Relaxed point defects in TiNb3Al8 (I4/mmm)

Each is one defect in a periodic cell, named by the atoms that it adds and removes. Nearby atoms may have rearranged, and its site needn't be the most stable one. Unless it was free, the lattice is the bulk crystal's, which may come from another functional.

One interstitial H atom (Al64HNb24Ti8, net moment 2.8 μB), relaxed in r2SCAN with the lattice free:
97
Lattice="1.9196 -1.9196 -26.2134 -9.5862 1.9213 26.2141 -11.5075 11.5075 52.4283" pbc="T T T"
Al 0.003 -0.004 -15.279
Al -1.913 -0.003 -13.113
Nb 0.003 -0.003 -10.969
Al -1.914 -0.003 -8.805
Nb -1.915 1.914 -6.678
Al -3.831 -0.002 -6.596
Al 0.002 -0.003 -6.604
Al -1.914 -0.002 -4.478
Nb -3.832 -0.001 -2.36
Nb 0.001 -0.002 -2.379
Al -1.914 1.914 -2.113
Ti -5.701 0 -0.016
Ti -3.831 1.929 -0.006
Al -5.748 1.916 2.1
Al -1.915 1.915 2.1
Nb -3.832 3.831 2.355
Al -7.665 1.918 4.47
Al -3.832 1.916 4.468
Al -5.749 3.832 4.468
Al -3.833 3.832 6.585
Nb -5.749 1.916 6.666
Nb -1.916 1.915 6.665
Al -7.666 1.916 8.794
Al -3.833 1.916 8.792
Al -5.749 3.833 8.793
Al -5.75 1.917 10.935
Al -5.75 5.75 10.936
Nb -7.667 3.834 10.957
Nb -3.833 3.833 10.956
Al -7.666 1.917 13.101
Al -9.584 3.834 13.101
Al -5.751 3.833 13.101
Al -7.667 5.751 13.101
Nb -5.75 1.917 15.245
Nb -5.751 5.75 15.246
Al -7.667 3.834 15.267
Al -3.834 3.833 15.267
Al -7.667 1.917 17.408
Al -9.584 3.835 17.409
Al -5.75 3.834 17.409
Al -7.668 5.751 17.41
Nb -7.668 3.835 19.536
Nb -7.669 7.668 19.536
Al -9.585 5.752 19.618
Al -5.751 5.751 19.616
Al -7.668 1.919 21.735
Al -9.585 3.835 21.736
Al -5.752 3.835 21.734
Al -7.667 5.752 21.734
Nb -5.752 5.752 23.848
Nb -9.585 5.753 23.854
Al -7.67 3.834 24.1
Al -7.671 7.67 24.101
Ti -9.584 3.883 26.198
Ti -11.516 5.752 26.209
Ti -7.655 5.753 26.207
Ti -9.587 7.622 26.198
H -9.585 9.584 26.613
Al -11.503 7.669 28.314
Al -7.669 7.668 28.313
Nb -9.585 5.752 28.563
Nb -9.586 9.585 28.582
Al -11.503 5.753 30.682
Al -13.419 7.67 30.682
Al -9.586 7.668 30.683
Al -11.505 9.586 30.684
Al -9.586 5.753 32.805
Al -9.587 9.586 32.802
Nb -11.503 7.67 32.88
Nb -7.67 7.669 32.879
Al -11.503 5.754 35.007
Al -13.42 7.67 35.007
Al -9.587 7.67 35.007
Al -11.503 9.587 35.008
Al -11.503 7.67 37.149
Nb -13.421 9.587 37.171
Nb -9.587 9.587 37.171
Al -13.42 7.671 39.315
Al -15.338 9.588 39.315
Al -11.504 9.587 39.315
Nb -11.504 7.671 41.459
Al -13.421 9.588 41.481
Al -9.588 9.587 41.481
Al -13.421 7.671 43.623
Al -15.338 9.589 43.624
Al -11.504 9.588 43.623
Nb -13.422 9.588 45.75
Al -13.422 7.672 47.948
Al -15.339 9.588 47.948
Al -11.505 9.589 47.95
Al -13.421 9.59 50.314
Ti -15.339 9.576 52.421
Ti -13.469 11.505 52.412
Nb -15.339 11.506 54.777
Al -17.254 11.507 56.897
Al -15.34 11.507 59.019
Al -17.257 11.508 61.222
